Relaxed surfaces of Hf5O2N5 (C2/m)

Miller indices refer to the conventional cell with roughly a = 10.4 Å, b = 3.1 Å, c = 9.1 Å, beta = 105.5°. A slab's termination, or an adsorbate's site, needn't be the most stable one. Unless it was free, the lattice is the bulk crystal's, which may come from another functional.

A (101) slab with N added as an adsorbate (Hf30N31O12), relaxed in RPBE with the first 44 atoms held:
73
Lattice="6.1878 0 0 0 15.7032 0 0 0 23.4376" pbc="T T F"
N 0 10.073 6.628
N 3.094 10.073 6.628
O 1.547 13.275 6.588
O 4.641 13.275 6.588
N 1.547 0.441 7.094
N 4.641 0.441 7.094
N 1.547 3.552 7.163
N 4.641 3.552 7.163
Hf 0 1.921 7.331
Hf 3.094 1.921 7.331
Hf 1.547 11.309 7.303
Hf 4.641 11.309 7.303
Hf 0 5.046 7.611
Hf 3.094 5.046 7.611
Hf 0 14.419 7.58
Hf 3.094 14.419 7.58
N 1.547 6.797 7.768
N 4.641 6.797 7.768
Hf 0 8.44 7.888
Hf 3.094 8.44 7.888
O 1.547 9.649 8.813
O 4.641 9.649 8.813
N 0 12.296 8.776
N 3.094 12.296 8.776
N 1.547 14.663 9.3
N 4.641 14.663 9.3
O 0 1.918 9.419
O 3.094 1.918 9.419
N 0 4.759 9.687
N 3.094 4.759 9.687
Hf 1.547 6.346 10.063
Hf 4.641 6.346 10.063
Hf 1.547 12.599 10.28
Hf 4.641 12.599 10.28
Hf 0 0 10.469
Hf 3.094 0 10.469
N 0 7.852 10.469
N 3.094 7.852 10.469
Hf 1.547 3.104 10.658
Hf 4.641 3.104 10.658
Hf 1.547 9.357 10.874
Hf 4.641 9.357 10.874
N 0 10.944 11.25
N 3.094 10.944 11.25
O 3.089 13.795 11.518
O 6.183 13.802 11.513
N 1.542 1.02 11.624
N 4.645 1.02 11.624
O 1.605 5.918 12.016
O 4.582 5.918 12.016
N 3.094 3.332 12.113
N 0 3.383 12.143
Hf 3.094 7.178 12.848
N 1.62 8.864 13.009
N 4.567 8.864 13.009
Hf 3.093 1.347 13.336
Hf 6.187 1.332 13.346
Hf 3.093 10.692 13.34
Hf 1.523 4.478 13.632
Hf 4.665 4.478 13.632
Hf 6.186 10.664 13.645
Hf 3.093 13.826 13.62
Hf 6.186 13.826 13.594
N 1.578 12.161 13.778
N 4.607 12.161 13.778
N 1.538 15.257 13.836
N 4.646 15.257 13.835
Hf 0 7.776 14.083
O 1.55 2.445 14.308
O 4.637 2.445 14.308
N 3.094 5.695 14.271
N 0 5.568 14.436
N 6.187 9.358 15.19

A (101) slab with N added as an adsorbate (Hf30N31O12), relaxed in RPBE with the first 44 atoms held:
73
Lattice="6.1878 0 0 0 15.7032 0 0 0 23.4376" pbc="T T F"
N 0 10.073 6.628
N 3.094 10.073 6.628
O 1.547 13.275 6.588
O 4.641 13.275 6.588
N 1.547 0.441 7.094
N 4.641 0.441 7.094
N 1.547 3.552 7.163
N 4.641 3.552 7.163
Hf 0 1.921 7.331
Hf 3.094 1.921 7.331
Hf 1.547 11.309 7.303
Hf 4.641 11.309 7.303
Hf 0 5.046 7.611
Hf 3.094 5.046 7.611
Hf 0 14.419 7.58
Hf 3.094 14.419 7.58
N 1.547 6.797 7.768
N 4.641 6.797 7.768
Hf 0 8.44 7.888
Hf 3.094 8.44 7.888
O 1.547 9.649 8.813
O 4.641 9.649 8.813
N 0 12.296 8.776
N 3.094 12.296 8.776
N 1.547 14.663 9.3
N 4.641 14.663 9.3
O 0 1.918 9.419
O 3.094 1.918 9.419
N 0 4.759 9.687
N 3.094 4.759 9.687
Hf 1.547 6.346 10.063
Hf 4.641 6.346 10.063
Hf 1.547 12.599 10.28
Hf 4.641 12.599 10.28
Hf 0 0 10.469
Hf 3.094 0 10.469
N 0 7.852 10.469
N 3.094 7.852 10.469
Hf 1.547 3.104 10.658
Hf 4.641 3.104 10.658
Hf 1.547 9.357 10.874
Hf 4.641 9.357 10.874
N 0 10.944 11.25
N 3.094 10.944 11.25
O 3.097 13.789 11.517
O 6.184 13.789 11.517
N 1.547 1.037 11.642
N 4.641 1.035 11.643
N 3.095 3.411 12.15
N 6.187 3.411 12.15
O 1.547 6.135 12.172
O 4.641 6.141 12.187
N 1.547 8.951 12.86
Hf 0.011 7.267 13.2
Hf 3.083 7.267 13.2
N 4.641 8.923 13.152
Hf 3.095 1.264 13.357
Hf 6.187 1.264 13.357
Hf 0.021 10.624 13.407
Hf 3.072 10.624 13.407
Hf 1.547 4.373 13.643
Hf 4.641 4.374 13.637
Hf -0.001 13.763 13.6
Hf 3.094 13.763 13.6
N 4.641 12.115 13.803
N 1.547 12.157 13.753
N 1.547 15.239 13.841
N 4.641 15.243 13.842
O 1.547 2.405 14.344
O 4.641 2.406 14.343
N 1.547 8.894 14.295
N 0.002 5.563 14.353
N 3.092 5.563 14.353
